Relaxed structures: P4/mmm MnAl(001) on Fd-3m CoAl2O4(100)

4 cells of MnAl(001) on 1 of CoAl2O4(100), with [010] along [011]; the film is strained by +2.2% and +2.2% in the plane and −2.5% along its normal. The learned potential PET-MAD placed the film on the substrate, for up to three pairs of terminations. DFT then relaxed up to 6 Å on each side of the interface, with the rest of the substrate held and the rest of the film rigid, and the same atoms of each slab alone.

The interface (34 Al, 9 Co, 16 Mn and 36 O atoms), relaxed in r2SCAN+rVV10:
95
Lattice="5.7049 0 0 0 5.7049 0 0 0 46.08" pbc="T T F"
O 1.215 5.287 7.078
O 4.208 3.502 7.568
Al 5.591 4.462 7.657
Co 2.369 5.655 8.467
Al 4.192 2.875 9.29
O 5.655 1.711 9.377
O 0.076 4.184 9.431
O 2.759 1.579 9.499
Al 1.321 2.836 9.717
O 2.737 4.114 9.655
Co 5.692 0.146 10.498
O 4.084 2.843 11.359
Al 2.868 1.418 11.52
O 1.577 2.819 11.504
Al 2.855 4.276 11.519
O 1.582 0.011 11.627
O 4.117 0.002 11.618
Co 5.626 2.852 12.535
O 2.852 1.263 13.417
O 2.852 4.442 13.417
Al 1.426 0 13.532
Al 4.279 0 13.532
O 0 1.263 13.648
O 0 4.442 13.648
Co 2.852 2.852 14.541
O 1.263 0 15.434
O 4.442 0 15.434
Al 0 1.426 15.549
Al 0 4.279 15.549
O 1.263 2.852 15.665
O 4.442 2.852 15.665
Co 2.852 0 16.558
O 0 1.59 17.451
O 0 4.115 17.451
Al 1.426 2.852 17.566
Al 4.279 2.852 17.566
O 2.852 1.59 17.682
O 2.852 4.115 17.682
Co 0 0 18.575
O 1.59 2.852 19.468
O 4.115 2.852 19.468
Al 2.852 1.426 19.583
Al 2.852 4.279 19.583
O 1.59 0 19.699
O 4.115 0 19.699
Co 0.002 2.852 20.61
O 2.849 1.262 21.48
O 2.848 4.443 21.479
Al 1.44 0 21.602
Al 4.272 0 21.617
O 0.018 1.243 21.724
O 0.018 4.461 21.723
Co 2.696 2.853 22.578
O 4.392 0.001 23.512
O 1.299 0.001 23.588
Al 0.028 1.412 23.617
O 4.402 2.853 23.554
Al 0.029 4.294 23.617
O 1.178 2.853 23.732
Co 2.904 0.001 24.885
Al 4.15 2.853 25.269
O 5.398 1.496 25.539
O 5.398 4.21 25.539
Mn 1.425 1.404 26.55
Mn 1.425 4.303 26.55
Mn 4.144 1.287 27.083
Mn 4.144 4.418 27.083
Al 2.654 0 28.745
Al 2.677 2.853 28.66
Al 5.594 2.853 28.715
Al 5.631 0 28.791
Mn 4.131 1.438 30.419
Mn 4.131 4.268 30.419
Mn 1.292 1.443 30.48
Mn 1.292 4.263 30.48
Al 2.712 0 32.168
Al 5.564 0 32.168
Al 2.712 2.853 32.168
Al 5.564 2.853 32.168
Mn 1.286 1.427 33.885
Mn 4.138 1.427 33.885
Mn 1.286 4.279 33.885
Mn 4.138 4.279 33.885
Al 2.712 0 35.602
Al 5.564 0 35.602
Al 2.712 2.853 35.602
Al 5.564 2.853 35.602
Mn 1.286 1.427 37.319
Mn 4.138 1.427 37.319
Mn 1.286 4.279 37.319
Mn 4.138 4.279 37.319
Al 2.712 0 39.037
Al 5.564 0 39.037
Al 2.712 2.853 39.037
Al 5.564 2.853 39.037

The strained slab of P4/mmm MnAl(001) alone (16 Al and 16 Mn atoms), relaxed in r2SCAN+rVV10:
32
Lattice="5.7049 0 0 0 5.7049 0 0 0 25.6" pbc="T T F"
Mn 0.854 1.427 6.79
Mn 3.706 1.427 6.79
Mn 0.854 4.279 6.79
Mn 3.706 4.279 6.79
Al 2.28 0 8.507
Al 5.132 0 8.507
Al 2.28 2.853 8.507
Al 5.132 2.853 8.507
Mn 0.854 1.427 10.224
Mn 3.706 1.427 10.224
Mn 0.854 4.279 10.224
Mn 3.706 4.279 10.224
Al 2.28 0 11.941
Al 5.132 0 11.941
Al 2.28 2.853 11.941
Al 5.132 2.853 11.941
Mn 0.854 1.427 13.659
Mn 3.706 1.427 13.659
Mn 0.854 4.279 13.659
Mn 3.706 4.279 13.659
Al 2.28 0 15.376
Al 5.132 0 15.376
Al 2.28 2.853 15.376
Al 5.132 2.853 15.376
Mn 0.854 1.427 17.093
Mn 3.706 1.427 17.093
Mn 0.854 4.279 17.093
Mn 3.706 4.279 17.093
Al 2.28 0 18.81
Al 5.132 0 18.81
Al 2.28 2.853 18.81
Al 5.132 2.853 18.81

The interface (34 Al, 9 Co, 16 Mn and 36 O atoms), relaxed in r2SCAN+rVV10:
95
Lattice="5.7049 0 0 0 5.7049 0 0 0 46.08" pbc="T T F"
O 1.215 5.287 6.887
O 4.208 3.502 7.377
Al 5.591 4.462 7.466
Co 2.369 5.655 8.276
Al 4.192 2.875 9.099
O 5.655 1.711 9.186
O 0.076 4.184 9.24
O 2.759 1.579 9.308
Al 1.321 2.836 9.527
O 2.737 4.114 9.464
Co 5.692 0.146 10.307
O 4.084 2.843 11.169
Al 2.868 1.418 11.329
O 1.577 2.819 11.314
Al 2.855 4.276 11.329
O 1.582 0.011 11.437
O 4.117 0.002 11.428
Co 5.626 2.852 12.345
O 2.852 1.263 13.226
O 2.852 4.442 13.226
Al 1.426 0 13.341
Al 4.279 0 13.341
O 0 1.263 13.457
O 0 4.442 13.457
Co 2.852 2.852 14.35
O 1.263 0 15.243
O 4.442 0 15.243
Al 0 1.426 15.358
Al 0 4.279 15.358
O 1.263 2.852 15.474
O 4.442 2.852 15.474
Co 2.852 0 16.367
O 0 1.59 17.26
O 0 4.115 17.26
Al 1.426 2.852 17.375
Al 4.279 2.852 17.375
O 2.852 1.59 17.491
O 2.852 4.115 17.491
Co 0 0 18.384
O 1.59 2.852 19.277
O 4.115 2.852 19.277
Al 2.852 1.426 19.392
Al 2.852 4.279 19.392
O 1.59 0 19.508
O 4.115 0 19.508
Co 0.001 2.787 20.401
O 2.849 1.258 21.305
O 2.848 4.441 21.294
Al 4.272 0.005 21.426
O 0 4.437 21.45
Al 1.433 5.701 21.408
O 0.012 1.222 21.564
Co 2.74 2.853 22.42
Al 5.695 4.183 23.251
O 4.445 5.612 23.346
O 1.267 5.623 23.388
Al 0.064 1.374 23.536
O 1.163 2.845 23.496
O 4.416 2.805 23.464
Co 2.848 5.657 24.6
Al 3.765 2.362 25.096
O 5.37 1.514 25.374
O 3.188 3.974 25.545
Al 2.676 1.099 27.141
Al 5.576 1.163 27.114
Al 2.726 4.007 27.265
Al 5.584 4.025 27.492
Mn 4.12 2.519 28.846
Mn 1.323 5.497 28.848
Mn 1.318 2.522 28.852
Mn 4.122 5.49 28.873
Al 2.72 4.003 30.539
Al 5.573 4.006 30.516
Al 2.72 1.159 30.593
Al 5.572 1.158 30.57
Mn 1.293 2.582 32.275
Mn 4.145 2.582 32.275
Mn 1.293 5.434 32.275
Mn 4.145 5.434 32.275
Al 2.719 1.156 33.992
Al 5.572 1.156 33.992
Al 2.719 4.008 33.992
Al 5.572 4.008 33.992
Mn 1.293 2.582 35.709
Mn 4.145 2.582 35.709
Mn 1.293 5.434 35.709
Mn 4.145 5.434 35.709
Al 2.719 1.156 37.426
Al 5.572 1.156 37.426
Al 2.719 4.008 37.426
Al 5.572 4.008 37.426
Mn 1.293 2.582 39.143
Mn 4.145 2.582 39.143
Mn 1.293 5.434 39.143
Mn 4.145 5.434 39.143

The strained slab of P4/mmm MnAl(001) alone (16 Al and 16 Mn atoms), relaxed in r2SCAN+rVV10:
32
Lattice="5.7049 0 0 0 5.7049 0 0 0 25.6" pbc="T T F"
Al 2.619 1.173 6.821
Al 5.471 1.173 6.821
Al 2.619 4.025 6.821
Al 5.471 4.025 6.821
Mn 1.192 2.599 8.486
Mn 4.045 2.599 8.486
Mn 1.192 5.451 8.486
Mn 4.045 5.451 8.486
Al 2.619 1.173 10.216
Al 5.471 1.173 10.216
Al 2.619 4.025 10.216
Al 5.471 4.025 10.216
Mn 1.192 2.599 11.941
Mn 4.045 2.599 11.941
Mn 1.192 5.451 11.941
Mn 4.045 5.451 11.941
Al 2.619 1.173 13.659
Al 5.471 1.173 13.659
Al 2.619 4.025 13.659
Al 5.471 4.025 13.659
Mn 1.192 2.599 15.376
Mn 4.045 2.599 15.376
Mn 1.192 5.451 15.376
Mn 4.045 5.451 15.376
Al 2.619 1.173 17.093
Al 5.471 1.173 17.093
Al 2.619 4.025 17.093
Al 5.471 4.025 17.093
Mn 1.192 2.599 18.81
Mn 4.045 2.599 18.81
Mn 1.192 5.451 18.81
Mn 4.045 5.451 18.81

The interface (34 Al, 9 Co, 16 Mn and 36 O atoms), relaxed in r2SCAN+rVV10:
95
Lattice="5.7049 0 0 0 5.7049 0 0 0 46.08" pbc="T T F"
O 1.255 5.503 6.809
O 4.094 4.053 7.329
Al 5.629 4.783 7.476
Co 2.711 5.496 7.968
O 5.605 1.723 8.984
Al 4.186 2.963 9.023
O 2.789 1.593 9.137
O 0.092 4.169 9.152
Al 1.334 2.791 9.374
O 2.704 4.104 9.387
Co 5.703 0.186 10.193
O 4.093 2.849 11.043
Al 2.878 1.41 11.182
O 1.567 2.779 11.182
Al 2.834 4.267 11.22
O 1.576 0.01 11.315
O 4.118 0 11.302
Co 5.631 2.852 12.225
O 2.852 1.263 13.103
O 2.852 4.442 13.103
Al 1.426 0 13.218
Al 4.279 0 13.218
O 0 1.263 13.334
O 0 4.442 13.334
Co 2.852 2.852 14.227
O 1.263 0 15.12
O 4.442 0 15.12
Al 0 1.426 15.235
Al 0 4.279 15.235
O 1.263 2.852 15.351
O 4.442 2.852 15.351
Co 2.852 0 16.244
O 0 1.59 17.137
O 0 4.115 17.137
Al 1.426 2.852 17.252
Al 4.279 2.852 17.252
O 2.852 1.59 17.368
O 2.852 4.115 17.368
Co 0 0 18.261
O 1.59 2.852 19.154
O 4.115 2.852 19.154
Al 2.852 1.426 19.269
Al 2.852 4.279 19.269
O 1.59 0 19.385
O 4.115 0 19.385
Co 0 2.851 20.264
O 2.851 1.268 21.186
O 2.851 4.436 21.186
Al 1.433 0 21.276
Al 4.263 0 21.295
O 5.688 1.252 21.375
O 5.688 4.452 21.373
Co 2.814 2.853 22.373
Al 0.041 1.448 23.23
Al 0.04 4.254 23.226
O 1.257 5.703 23.201
O 4.485 5.703 23.233
O 1.166 2.852 23.328
O 4.454 2.851 23.536
Co 2.836 5.702 24.383
Al 4.004 2.846 25.316
O 2.882 1.5 25.547
O 2.896 4.202 25.55
Al 5.498 1.456 27.236
Al 5.499 4.251 27.243
Al 2.598 1.409 27.315
Al 2.599 4.295 27.316
Mn 1.196 0.001 28.899
Mn 4.058 0.001 28.918
Mn 1.204 2.852 28.937
Mn 4.044 2.852 28.932
Al 2.623 1.425 30.628
Al 5.478 1.425 30.626
Al 2.623 4.28 30.628
Al 5.478 4.281 30.625
Mn 1.197 0 32.337
Mn 4.05 0 32.337
Mn 1.197 2.853 32.337
Mn 4.05 2.853 32.337
Al 2.623 1.427 34.054
Al 5.476 1.427 34.054
Al 2.623 4.279 34.054
Al 5.476 4.279 34.054
Mn 1.197 0 35.771
Mn 4.05 0 35.771
Mn 1.197 2.853 35.771
Mn 4.05 2.853 35.771
Al 2.623 1.427 37.489
Al 5.476 1.427 37.489
Al 2.623 4.279 37.489
Al 5.476 4.279 37.489
Mn 1.197 0 39.206
Mn 4.05 0 39.206
Mn 1.197 2.853 39.206
Mn 4.05 2.853 39.206
